Relaxed point defects in HgB4O7 (Pmn21)

Each is one defect in a periodic cell, named by the atoms that it adds and removes. Nearby atoms may have rearranged, and its site needn't be the most stable one. Unless it was free, the lattice is the bulk crystal's, which may come from another functional.

O in place of one B atom (B39Hg10O71, charge +1), loosely relaxed in r2SCAN:
120
Lattice="0 -4.3898 8.3871 0 8.7795 4.1935 -10.6776 -4.3898 0" pbc="T T T"
O -2.39 -1.647 1.536
O -8.383 -1.503 1.461
O -3.911 0.984 1.527
O -6.855 -3.266 1.617
O -9.239 -3.775 1.668
O -0.011 3.226 1.766
O -1.493 0.595 1.929
B -8.188 -2.853 2.094
Hg -5.424 -1.31 2.091
B -2.676 1.387 2.124
B -1.283 -0.811 2.224
B -9.437 -0.598 2.152
B -1.299 3.618 2.225
O -8.331 -2.617 3.507
O -7.687 1.622 3.544
O -9.128 -5.247 3.573
O -2.988 -2.844 3.645
O -1.441 -1.075 3.645
O -9.293 -0.543 3.613
O -2.978 1.558 3.619
O -1.454 3.341 3.642
O -9.208 3.407 3.594
O -2.985 5.956 3.644
O -5.34 1.153 3.833
O -5.314 -3.214 3.861
O -6.873 -0.692 3.902
O -5.362 5.616 3.931
O -3.864 -0.702 3.988
O -3.879 3.713 4.029
B -8.186 -1.323 4.117
O -6.814 3.775 4.089
Hg -10.65 -2.996 4.239
B -2.668 -1.469 4.238
B -6.648 0.718 4.236
B -2.67 2.916 4.225
B -8.009 2.965 4.197
B -2.651 7.311 4.237
O -6.487 -3.667 4.288
B -4.055 0.707 4.283
Hg -10.634 1.352 4.306
B -4.077 5.135 4.343
B -3.874 -3.759 4.381
B -6.662 5.2 4.382
O -8.287 -5.97 5.673
O -8.324 -1.561 5.657
O -2.387 -1.635 5.724
O -6.812 0.942 5.674
O -3.9 0.938 5.726
O -2.392 2.745 5.718
O -8.305 2.762 5.674
O -3.844 -3.493 5.752
O -6.64 -3.378 5.809
O -3.925 5.349 5.766
O -10.665 -5.596 5.896
O -0.003 3.17 5.925
O -9.143 -3.735 6
O -10.675 3.111 5.985
O -1.45 -3.763 6.148
O -1.48 0.614 6.083
O -1.51 4.991 6.119
B -8.042 -2.901 6.24
O -9.209 0.658 6.181
Hg -5.27 2.916 6.219
B -9.387 -5.127 6.35
B -8.008 1.428 6.281
B -2.661 1.381 6.314
B -9.386 3.641 6.33
B -2.688 5.771 6.32
B -2.646 -2.995 6.353
Hg -5.284 -1.219 6.443
B -9.411 -0.763 6.404
B -1.266 -0.785 6.386
B -1.282 3.591 6.398
O -7.673 -2.751 7.717
O -7.732 -7.146 7.806
O -9.249 -5.327 7.76
O -2.939 -2.811 7.823
O -9.257 -1.025 7.814
O -1.403 -1.041 7.816
O -2.93 1.544 7.819
O -7.656 1.672 7.786
O -1.4 3.321 7.826
O -5.304 -3.17 7.989
O -5.306 1.199 8.019
O -6.841 -0.59 8.136
O -6.83 -5.002 8.163
O -3.832 -5.049 8.196
O -3.823 -0.663 8.217
O -3.799 3.685 8.169
O -6.598 3.578 8.273
B -8.054 -5.758 8.384
B -6.593 -3.596 8.436
B -2.631 -1.455 8.426
B -8.012 -1.387 8.373
B -2.617 2.888 8.421
B -8.038 2.969 8.41
B -4.039 -3.634 8.487
Hg -0.02 -2.979 8.464
B -4.034 0.746 8.51
B -6.589 0.786 8.496
Hg -10.675 1.359 8.487
Hg -0.024 1.394 8.475
O -6.74 -3.321 9.853
O -2.366 -1.64 9.908
O -8.25 -1.536 9.864
O -6.752 1.013 9.918
O -3.921 0.995 9.936
O -2.366 2.763 9.917
O -9.17 -3.643 10.09
O -10.657 -1.206 10.138
O -1.522 0.621 10.311
O -9.175 0.67 10.252
B -7.981 -2.895 10.427
B -7.985 1.442 10.502
B -2.686 1.405 10.534
Hg -5.332 -1.393 10.629
B -9.38 -0.738 10.574
B -1.253 3.596 10.62
Hg -5.298 2.938 10.665
O -1.415 3.317 12.038

O in place of one B atom (B39Hg10O71, charge -1), loosely relaxed in r2SCAN:
120
Lattice="0 -4.3898 8.3871 0 8.7795 4.1935 -10.6776 -4.3898 0" pbc="T T T"
O -6.751 -3.438 1.494
O -8.292 -1.638 1.529
O -2.393 -1.62 1.505
O -3.882 0.993 1.518
O -10.649 -1.175 1.716
O -9.203 -3.81 1.78
O -1.473 0.61 1.869
B -7.992 -3.072 2.143
Hg -5.314 -1.505 2.084
B -9.349 -0.708 2.069
B -2.648 1.408 2.101
B -1.283 -0.788 2.207
B -1.262 3.63 2.185
O -7.812 -3.097 3.534
O -9.323 -0.728 3.543
O -9.19 -5.394 3.605
O -3.014 -2.786 3.597
O -1.457 -1.03 3.619
O -6.771 -0.422 3.564
O -2.914 1.587 3.598
O -7.724 1.66 3.58
O -1.391 3.384 3.611
O -2.947 5.976 3.598
O -9.276 3.403 3.651
O -5.396 -3.173 3.85
O -5.285 1.339 3.833
O -5.314 5.581 3.812
O -6.838 3.751 3.949
O -3.876 -0.621 3.969
O -3.804 3.734 3.951
B -2.692 -1.424 4.198
O -7.955 -0.843 4.204
B -6.573 0.906 4.2
B -2.613 2.943 4.195
B -8.031 2.988 4.197
B -2.667 7.339 4.207
B -6.711 -3.635 4.289
B -4.107 -3.62 4.291
Hg -10.31 -2.884 4.337
B -4.03 0.79 4.282
Hg -10.656 1.328 4.338
B -6.603 5.137 4.27
B -4.032 5.128 4.267
O -6.781 0.926 5.637
O -8.316 -6.018 5.706
O -6.836 -3.362 5.739
O -3.934 -3.391 5.714
O -2.407 -1.603 5.693
O -3.897 1.011 5.709
O -8.28 2.754 5.688
O -2.366 2.786 5.697
O -3.906 5.356 5.702
O -0.014 -1.245 5.925
O -8.376 -1.636 6.031
O -0.012 3.174 6.003
O -0.004 7.498 5.966
O -1.518 -3.758 6.056
O -1.487 0.632 6.085
O -1.505 5.025 6.103
O -9.225 -3.794 6.182
O -9.204 0.629 6.158
B -2.699 -2.964 6.29
B -7.993 1.38 6.279
B -2.663 1.417 6.292
B -2.691 5.807 6.308
B -9.416 -5.207 6.415
B -8.052 -2.938 6.4
Hg -5.457 -1.432 6.374
B -1.293 -0.771 6.374
Hg -5.346 2.992 6.421
B -9.39 3.589 6.372
B -1.302 3.62 6.411
B -9.393 -0.795 6.516
O -7.677 -7.18 7.796
O -9.253 -5.478 7.829
O -2.962 -2.811 7.789
O -1.43 -1.029 7.8
O -7.686 1.576 7.778
O -2.97 1.596 7.796
O -1.471 3.393 7.833
O -7.741 -2.809 7.896
O -5.335 -3.201 8.021
O -9.31 -0.931 7.971
O -5.335 1.165 8.016
O -3.871 -5.058 8.186
O -6.845 -0.659 8.199
O -3.839 -0.666 8.172
O -3.88 3.746 8.179
O -6.834 -5.024 8.257
O -6.739 3.651 8.314
B -8.013 -5.848 8.431
B -2.649 -1.452 8.392
Hg -0.022 1.411 8.439
B -7.988 2.925 8.41
B -2.691 2.957 8.409
B -6.618 -3.598 8.532
B -4.053 -3.639 8.489
Hg -0.001 -3.036 8.473
B -8.05 -1.415 8.467
B -6.621 0.744 8.484
B -4.048 0.74 8.476
Hg -10.669 1.38 8.477
O -6.694 -3.254 9.928
O -2.348 -1.618 9.887
O -8.296 -1.547 9.947
O -6.78 0.99 9.905
O -3.905 0.973 9.903
O -2.406 2.781 9.9
O -9.085 -3.728 10.093
O -0.019 3.168 10.165
O -1.49 0.64 10.253
O -9.21 0.655 10.324
B -7.961 -2.899 10.467
Hg -5.285 -1.32 10.529
B -8 1.419 10.509
B -2.683 1.418 10.489
B -9.423 -0.751 10.619
Hg -5.399 3.07 10.563
B -1.302 3.626 10.592
O -1.458 3.403 12.014

O in place of one B atom (B39Hg10O71, charge -3), relaxed in r2SCAN:
120
Lattice="0 -4.3898 8.3871 0 8.7795 4.1935 -10.6776 -4.3898 0" pbc="T T T"
O -6.721 -3.41 1.464
O -2.368 -1.601 1.5
O -3.901 1.024 1.51
O -8.313 -1.606 1.557
O -0.027 3.23 1.649
O -9.144 -3.821 1.764
O -1.5 0.621 1.835
B -9.434 -0.672 2.08
B -2.667 1.442 2.076
B -1.297 3.681 2.148
B -7.958 -3.075 2.167
B -1.273 -0.781 2.165
Hg -5.519 -1.419 2.308
O -7.664 -3.125 3.51
O -9.461 -0.558 3.531
O -9.167 -5.412 3.595
O -2.985 -2.751 3.601
O -1.41 -1.005 3.608
O -7.692 1.553 3.603
O -2.895 1.646 3.582
O -9.229 3.347 3.647
O -1.476 3.531 3.571
O -2.941 5.994 3.589
O -5.321 5.596 3.782
O -5.334 -3.233 3.881
O -9.411 -1.892 3.914
O -5.265 1.363 3.851
O -6.822 3.733 3.944
O -3.779 -0.559 3.966
O -3.85 3.76 4.023
O -6.522 -0.63 4.08
B -2.664 -1.399 4.201
B -7.991 2.921 4.2
B -2.623 3.021 4.189
B -2.661 7.359 4.196
B -6.657 -3.687 4.287
B -4.052 -3.641 4.3
B -6.507 0.755 4.287
B -4.003 0.831 4.279
Hg -0.224 1.122 4.281
Hg -10.651 1.275 4.342
B -6.599 5.142 4.256
B -4.051 5.172 4.282
O -8.315 -6.002 5.716
O -6.839 -3.447 5.738
O -3.876 -3.444 5.715
O -2.384 -1.611 5.688
O -6.715 1.035 5.726
O -3.884 1.07 5.707
O -8.258 2.756 5.695
O -2.313 2.8 5.694
O -3.919 5.437 5.704
O -0.005 -1.209 5.92
O -10.662 3.14 5.937
O -8.243 -1.573 5.977
O -10.638 -1.17 6.04
O -1.464 -3.736 6.079
Hg -5.661 -1.353 6.127
O -1.518 0.614 6.11
O -1.507 5.046 6.134
O -9.226 -3.748 6.222
O -9.141 0.641 6.165
B -2.682 -2.971 6.295
B -8.047 -2.912 6.338
B -7.959 1.404 6.311
B -2.672 1.457 6.308
B -2.698 5.837 6.311
B -9.4 -5.156 6.426
B -1.297 -0.796 6.396
Hg -5.342 3.023 6.378
B -9.357 3.598 6.36
B -1.235 3.646 6.429
B -9.315 -0.788 6.478
O -7.693 -7.183 7.808
O -9.262 -5.479 7.833
O -2.967 -2.801 7.782
O -1.431 -1.048 7.796
O -7.686 1.559 7.822
O -2.946 1.612 7.798
O -7.719 -2.797 7.906
O -1.419 3.391 7.851
O -5.346 -3.193 8.008
O -9.236 -0.927 7.964
O -5.322 1.196 8.038
O -3.833 -0.642 8.15
O -3.812 3.755 8.126
O -6.853 -5.032 8.224
O -3.855 -5.038 8.176
O -6.778 -0.664 8.254
O -6.701 3.601 8.318
Hg -10.626 -2.945 8.388
B -2.671 -1.437 8.372
B -7.97 2.915 8.421
B -2.652 2.968 8.405
Hg -10.642 -7.415 8.508
B -8.026 -5.839 8.457
B -6.622 -3.614 8.516
B -4.071 -3.627 8.475
B -7.991 -1.424 8.476
B -6.592 0.749 8.512
B -4.045 0.746 8.476
Hg -10.602 1.333 8.474
O -6.707 -3.37 9.946
O -2.38 -1.595 9.869
O -6.768 1.011 9.931
O -3.905 1.005 9.9
O -2.395 2.818 9.9
O -8.244 -1.573 9.965
O -9.124 -3.707 10.088
O -10.666 -1.217 10.168
O -1.507 0.676 10.167
O -9.185 0.638 10.338
B -7.951 -2.958 10.499
Hg -5.314 -1.347 10.537
B -7.992 1.431 10.526
B -2.68 1.446 10.469
B -9.381 -0.78 10.63
Hg -5.406 3.107 10.576
B -1.268 3.638 10.598
O -1.442 3.416 12.012

O in place of one B atom (B39Hg10O71, charge +2, atomic moments summing to 0.9 μB), loosely relaxed in r2SCAN:
120
Lattice="0 -4.3898 8.3871 0 8.7795 4.1935 -10.6776 -4.3898 0" pbc="T T T"
O -8.368 -1.507 1.436
O -2.386 -1.637 1.544
O -3.915 0.992 1.537
O -6.849 -3.274 1.597
O -9.241 -3.748 1.661
O -0.003 3.205 1.768
O -1.49 0.602 1.942
B -8.163 -2.86 2.031
Hg -5.364 -1.301 2.059
B -9.419 -0.645 2.098
B -2.677 1.395 2.131
B -1.283 -0.803 2.235
B -1.296 3.614 2.229
O -8.291 -2.61 3.5
O -9.096 -5.189 3.568
O -2.998 -2.832 3.646
O -9.243 -0.671 3.592
O -7.693 1.611 3.558
O -2.969 1.566 3.626
O -1.436 3.34 3.646
O -9.223 3.392 3.595
O -2.981 5.964 3.645
O -1.444 -1.071 3.656
O -5.331 1.188 3.836
O -5.339 -3.222 3.856
O -6.827 -0.685 3.922
O -5.357 5.612 3.918
O -3.873 -0.69 3.989
O -3.866 3.719 4.033
O -6.82 3.776 4.054
B -2.681 -1.461 4.244
B -8.074 -1.333 4.165
B -6.622 0.744 4.25
B -2.661 2.923 4.233
B -8.011 2.971 4.195
B -2.664 7.321 4.245
O -6.512 -3.709 4.296
B -4.052 0.721 4.286
Hg -0.048 1.319 4.288
B -4.071 5.138 4.34
Hg -0.014 5.797 4.329
B -3.896 -3.75 4.376
B -6.655 5.192 4.354
O -8.302 -5.979 5.663
O -8.288 -1.564 5.657
O -2.4 -1.631 5.731
O -3.898 0.939 5.73
O -6.792 0.974 5.679
O -2.385 2.747 5.724
O -8.298 2.784 5.673
O -3.865 -3.492 5.752
O -6.644 -3.407 5.827
O -3.928 5.359 5.767
O -10.673 -5.596 5.893
O -10.671 -1.22 5.908
O -9.148 -3.734 5.979
O -10.667 3.127 6.009
O -1.465 -3.761 6.148
O -1.484 0.61 6.107
O -9.2 0.66 6.106
O -1.507 4.995 6.13
B -8.038 -2.917 6.249
Hg -5.243 2.912 6.217
B -9.393 -5.127 6.342
B -8.004 1.444 6.269
B -2.667 1.386 6.326
B -9.376 3.663 6.331
B -2.691 5.778 6.328
B -2.665 -2.994 6.352
Hg -5.268 -1.215 6.449
B -9.408 -0.751 6.384
B -1.275 -0.795 6.395
B -1.274 3.587 6.396
O -7.689 -2.762 7.72
O -7.728 -7.144 7.788
O -9.242 -5.31 7.753
O -2.95 -2.813 7.826
O -1.404 -1.055 7.822
O -9.25 -0.999 7.796
O -2.938 1.552 7.823
O -7.676 1.674 7.774
O -1.395 3.32 7.826
O -5.316 -3.157 8.003
O -5.315 1.202 8.02
O -6.821 -5.008 8.145
O -6.841 -0.601 8.129
O -3.851 -5.048 8.216
O -3.825 -0.66 8.222
O -3.801 3.692 8.164
B -8.039 -5.762 8.35
O -6.57 3.583 8.304
B -6.602 -3.602 8.441
Hg -0.047 -2.999 8.444
B -2.638 -1.457 8.433
B -8.013 -1.389 8.366
B -2.622 2.897 8.42
B -8.048 2.96 8.408
B -4.048 -3.626 8.495
B -6.598 0.778 8.488
B -4.041 0.751 8.514
Hg -0.031 1.403 8.487
Hg -0.036 5.723 8.508
O -6.762 -3.356 9.863
O -8.269 -1.554 9.858
O -2.365 -1.635 9.915
O -6.765 1.009 9.907
O -3.921 0.995 9.94
O -2.37 2.768 9.918
O -10.67 -1.21 10.136
O -9.201 -3.655 10.172
O -1.512 0.623 10.32
O -9.187 0.66 10.252
B -7.981 -2.903 10.444
B -7.994 1.432 10.493
B -2.686 1.409 10.535
Hg -5.318 -1.374 10.619
B -9.39 -0.75 10.572
B -1.268 3.599 10.615
Hg -5.291 2.933 10.653
O -1.426 3.337 12.042

O in place of one B atom (B39Hg10O71, charge -2, atomic moments summing to 0.9 μB), loosely relaxed in r2SCAN:
120
Lattice="0 -4.3898 8.3871 0 8.7795 4.1935 -10.6776 -4.3898 0" pbc="T T T"
O -6.736 -3.431 1.464
O -8.303 -1.616 1.518
O -2.374 -1.597 1.496
O -3.89 1.032 1.519
O -0.003 3.198 1.685
O -9.164 -3.806 1.757
O -1.484 0.624 1.855
B -7.966 -3.055 2.124
B -1.28 -0.792 2.148
B -9.402 -0.72 2.065
B -2.658 1.449 2.089
B -1.274 3.672 2.164
Hg -5.491 -1.402 2.307
O -7.701 -3.018 3.497
O -9.295 -0.7 3.545
O -9.197 -5.394 3.583
O -2.992 -2.755 3.599
O -1.402 -1.036 3.598
O -7.679 1.548 3.613
O -2.869 1.649 3.596
O -9.254 3.301 3.644
O -1.411 3.509 3.597
O -2.942 6.002 3.59
O -5.322 5.578 3.786
O -5.356 -3.22 3.876
O -5.248 1.383 3.857
O -6.845 3.736 3.92
O -9.448 -1.931 4.041
O -3.762 -0.551 3.96
O -3.811 3.765 4.006
O -6.487 -0.619 4.093
B -2.668 -1.407 4.202
Hg -0.244 0.931 4.245
B -7.996 2.914 4.196
B -2.596 3.023 4.201
B -2.668 7.364 4.193
B -6.684 -3.653 4.285
B -4.072 -3.636 4.301
B -6.487 0.767 4.293
B -3.991 0.836 4.284
B -6.603 5.134 4.251
B -4.046 5.165 4.281
Hg -10.664 1.309 4.352
O -8.33 -5.999 5.701
O -6.859 -3.436 5.725
O -3.889 -3.43 5.714
O -2.389 -1.605 5.691
O -6.711 1.054 5.726
O -3.874 1.066 5.711
O -8.264 2.77 5.692
O -2.307 2.805 5.7
O -3.921 5.43 5.704
O -0.011 -1.204 5.915
O -10.668 3.144 5.919
O -8.224 -1.547 5.999
O -10.633 -1.177 6.025
O -1.473 -3.732 6.083
O -1.508 0.623 6.12
O -9.15 0.654 6.135
O -1.502 5.05 6.112
O -9.242 -3.729 6.179
Hg -5.64 -1.352 6.159
B -2.693 -2.964 6.3
B -8.051 -2.896 6.341
B -7.959 1.42 6.305
B -2.669 1.463 6.315
B -9.367 3.603 6.341
B -2.703 5.836 6.308
B -9.402 -5.144 6.41
B -1.302 -0.794 6.403
Hg -5.342 3.021 6.391
B -1.235 3.645 6.419
B -9.313 -0.778 6.477
O -7.694 -7.176 7.797
O -9.257 -5.452 7.818
O -2.97 -2.792 7.788
O -1.426 -1.044 7.804
O -7.703 1.57 7.812
O -2.944 1.619 7.8
O -1.424 3.411 7.843
O -7.737 -2.803 7.904
O -5.35 -3.177 8.023
O -9.245 -0.91 7.963
O -5.326 1.199 8.04
O -3.83 3.755 8.139
O -6.847 -5.03 8.195
O -3.858 -5.028 8.178
O -3.829 -0.636 8.159
O -6.789 -0.661 8.264
O -6.757 3.649 8.266
B -8.017 -5.836 8.418
Hg -10.631 -2.944 8.403
B -2.67 -1.43 8.385
B -7.993 2.93 8.407
B -2.656 2.976 8.404
Hg -10.659 -7.416 8.469
B -6.627 -3.618 8.513
B -4.072 -3.616 8.483
B -8 -1.423 8.478
B -6.598 0.755 8.51
B -4.046 0.751 8.48
Hg -10.611 1.287 8.49
O -6.727 -3.399 9.945
O -2.36 -1.591 9.886
O -6.77 1.03 9.923
O -3.896 1.009 9.902
O -2.39 2.816 9.898
O -8.261 -1.593 9.962
O -9.149 -3.726 10.169
O -10.676 -1.214 10.155
O -1.485 0.673 10.194
O -9.185 0.628 10.354
B -7.952 -2.973 10.516
Hg -5.311 -1.355 10.542
B -7.995 1.434 10.519
B -2.673 1.446 10.475
B -9.389 -0.797 10.627
Hg -5.387 3.087 10.576
B -1.278 3.638 10.593
O -1.443 3.416 12.011

Hg in place of one O atom (B40Hg11O69, charge +2), loosely relaxed in r2SCAN:
120
Lattice="0 -4.3898 8.3871 0 8.7795 4.1935 -10.6776 -4.3898 0" pbc="T T T"
O -2.406 -1.605 1.486
O -3.883 0.992 1.49
O -8.289 -1.616 1.558
O -10.654 -1.218 1.746
Hg -6.105 -3.431 1.838
O -9.19 -3.758 1.87
O -1.472 0.622 1.881
B -2.641 1.413 2.101
Hg -5.307 -0.787 2.188
B -1.284 -0.787 2.185
B -9.413 -0.713 2.223
B -1.26 3.613 2.184
B -8.219 -2.883 2.276
O -9.262 -5.382 3.614
O -3.032 -2.806 3.568
O -1.446 -1.051 3.6
O -7.732 1.599 3.615
O -2.945 1.565 3.595
O -9.262 3.404 3.627
O -1.411 3.359 3.609
O -2.913 5.978 3.563
O -7.848 -2.781 3.712
O -9.266 -0.919 3.653
O -5.339 1.192 3.841
B -6.562 5.094 3.843
O -6.833 3.738 3.874
O -3.815 3.715 3.867
O -5.4 -3.164 3.99
O -3.851 -0.652 3.992
O -6.856 -0.641 4.058
B -2.67 -1.461 4.191
B -2.641 2.931 4.175
B -8.047 2.962 4.19
B -3.964 5.107 4.161
B -2.655 7.349 4.186
B -4.072 -3.641 4.319
B -8.076 -1.377 4.284
B -6.639 0.773 4.32
B -4.038 0.751 4.299
Hg -0.012 5.762 4.3
B -6.679 -3.652 4.445
Hg -0.04 1.399 4.364
O -3.865 5.314 5.606
O -8.337 -5.978 5.703
O -3.888 -3.429 5.728
O -2.392 -1.618 5.685
O -6.769 1.03 5.735
O -3.892 0.969 5.717
O -8.283 2.817 5.694
O -2.393 2.785 5.681
O -6.846 -3.401 5.816
O -8.341 -1.582 5.756
O -0.015 -1.224 5.938
O -0.002 7.55 5.921
O -0.015 3.204 5.959
O -1.477 -3.75 6.063
O -1.493 0.631 6.071
O -9.19 0.669 6.096
O -1.497 5.047 6.075
O -9.254 -3.738 6.17
B -2.663 -2.974 6.292
B -2.662 1.423 6.298
B -8.01 1.452 6.318
B -2.693 5.815 6.273
B -9.429 -5.167 6.42
B -8.069 -2.947 6.376
Hg -5.35 -1.391 6.395
B -1.294 -0.778 6.379
B -9.418 -0.731 6.429
Hg -5.264 2.755 6.428
B -9.411 3.606 6.389
B -1.303 3.645 6.388
O -7.685 -7.194 7.773
O -9.251 -5.465 7.836
O -7.758 -2.777 7.845
O -2.951 -2.808 7.784
O -1.443 -1.007 7.802
O -7.717 1.619 7.799
O -2.965 1.592 7.782
O -1.473 3.412 7.804
O -9.268 -0.964 7.851
O -5.347 -3.178 8.018
O -3.862 -5.047 8.143
O -5.338 1.167 8.061
O -6.846 -5.027 8.207
O -3.854 -0.677 8.177
O -6.845 -0.646 8.189
O -3.901 3.726 8.184
O -6.859 3.76 8.246
B -8.012 -5.833 8.413
B -4.044 -3.631 8.429
Hg -0.047 -3.014 8.444
B -8.046 -1.407 8.433
B -2.65 -1.448 8.393
B -8.053 2.965 8.416
B -2.672 2.955 8.394
B -6.646 -3.606 8.468
B -4.037 0.73 8.49
B -6.641 0.754 8.494
Hg -0.011 1.403 8.478
Hg -0.026 5.762 8.477
O -6.76 -3.338 9.91
O -8.301 -1.576 9.919
O -2.361 -1.622 9.884
O -6.813 1.02 9.9
O -3.867 0.973 9.89
O -2.377 2.784 9.876
O -0.004 3.163 10.13
O -9.169 -3.735 10.247
O -1.458 0.629 10.251
O -9.227 0.655 10.279
B -8.054 1.446 10.448
B -8.011 -2.934 10.508
Hg -5.253 -1.409 10.454
B -2.642 1.419 10.459
Hg -5.287 3.076 10.503
B -9.414 -0.758 10.588
B -1.281 3.624 10.571
O -5.273 1.175 12.018
O -1.44 3.407 11.998

Hg in place of one O atom (B40Hg11O69, charge +4), loosely relaxed in r2SCAN:
120
Lattice="0 -4.3898 8.3871 0 8.7795 4.1935 -10.6776 -4.3898 0" pbc="T T T"
O -7.866 -1.797 1.487
O -2.379 -1.577 1.488
O -3.853 0.967 1.497
O -9.175 -3.75 1.847
O -10.642 -1.165 1.811
O -1.436 0.647 1.91
B -2.622 1.411 2.115
Hg -5.332 -0.866 2.185
B -1.272 -0.766 2.194
B -1.3 3.625 2.205
B -8.346 -2.795 2.297
B -9.615 -0.491 2.417
O -3.028 -2.795 3.54
O -9.267 -5.403 3.618
O -1.435 -1.039 3.609
O -7.688 1.639 3.622
O -2.957 1.579 3.609
O -9.249 3.413 3.623
O -1.444 3.375 3.626
O -2.907 6 3.575
O -5.447 -3.175 3.733
O -7.843 -2.761 3.651
O -9.252 -0.902 3.679
O -3.852 -0.655 3.948
O -5.324 1.213 3.882
O -3.85 3.753 3.902
O -6.839 -0.622 4.049
O -6.816 3.847 3.975
B -4.081 -3.612 4.219
B -2.667 -1.445 4.186
B -2.669 2.947 4.198
B -8.047 2.978 4.207
B -3.982 5.166 4.154
B -2.646 7.376 4.195
B -6.71 -3.633 4.34
B -8.044 -1.346 4.292
B -4.023 0.734 4.297
B -6.62 0.786 4.335
Hg -0.089 1.373 4.41
Hg -0.078 5.841 4.361
O -3.975 -3.345 5.642
O -3.92 5.437 5.588
O -8.316 -5.995 5.702
O -6.789 -3.357 5.72
O -8.328 -1.583 5.739
O -2.392 -1.602 5.679
O -3.859 0.883 5.733
O -8.266 2.817 5.716
O -2.419 2.767 5.699
O -6.764 1.01 5.768
O -10.669 3.177 5.926
Hg -6.113 4.977 5.867
O -10.667 -5.613 5.978
O -1.545 -3.763 6.001
O -0.028 3.208 5.952
O -1.541 5.036 6.047
O -9.199 -3.75 6.139
O -1.464 0.635 6.147
O -9.186 0.666 6.126
B -2.701 -2.957 6.251
B -8.025 -2.947 6.341
B -2.654 1.396 6.33
B -2.706 5.847 6.256
Hg -5.331 -1.363 6.418
B -1.271 -0.789 6.406
B -9.426 -0.743 6.431
B -8.005 1.424 6.356
B -9.406 3.597 6.405
B -1.324 3.64 6.388
B -9.408 -5.149 6.461
Hg -5.189 2.586 6.518
O -7.747 -7.197 7.706
O -7.724 -2.793 7.814
O -2.964 -2.812 7.759
O -9.269 -1.009 7.842
O -1.425 -1.045 7.823
O -2.994 1.587 7.815
O -1.486 3.413 7.806
O -9.206 -5.437 7.892
O -7.704 1.577 7.88
O -5.327 -3.161 8.023
O -6.788 -5.024 8.123
O -3.858 -5.039 8.163
O -6.842 -0.676 8.208
O -3.844 -0.682 8.198
O -5.359 1.151 8.228
O -3.912 3.74 8.164
O -6.894 3.77 8.18
B -7.929 -5.87 8.39
B -6.625 -3.613 8.447
B -4.03 -3.627 8.436
Hg -0.053 -2.992 8.419
B -2.648 -1.463 8.394
B -8.048 -1.442 8.425
B -8.06 2.947 8.425
B -2.68 2.952 8.402
Hg -0.035 1.416 8.455
Hg -0.066 5.772 8.463
B -6.639 0.675 8.566
B -4.027 0.698 8.572
O -6.751 -3.367 9.902
O -8.303 -1.584 9.917
O -2.357 -1.626 9.893
O -2.411 2.784 9.882
O -3.854 0.924 9.957
O -6.883 0.834 10.095
O -0.033 3.133 10.136
O -9.137 -3.729 10.263
O -9.324 0.649 10.256
O -1.453 0.641 10.265
B -7.972 -2.918 10.521
Hg -5.155 -1.533 10.49
B -2.64 1.421 10.483
B -8.188 1.45 10.469
Hg -5.227 3.289 10.514
B -9.448 -0.778 10.579
B -1.31 3.633 10.556
B -6.562 0.729 11.653
O -1.446 3.451 11.993
O -5.33 1.281 12.059
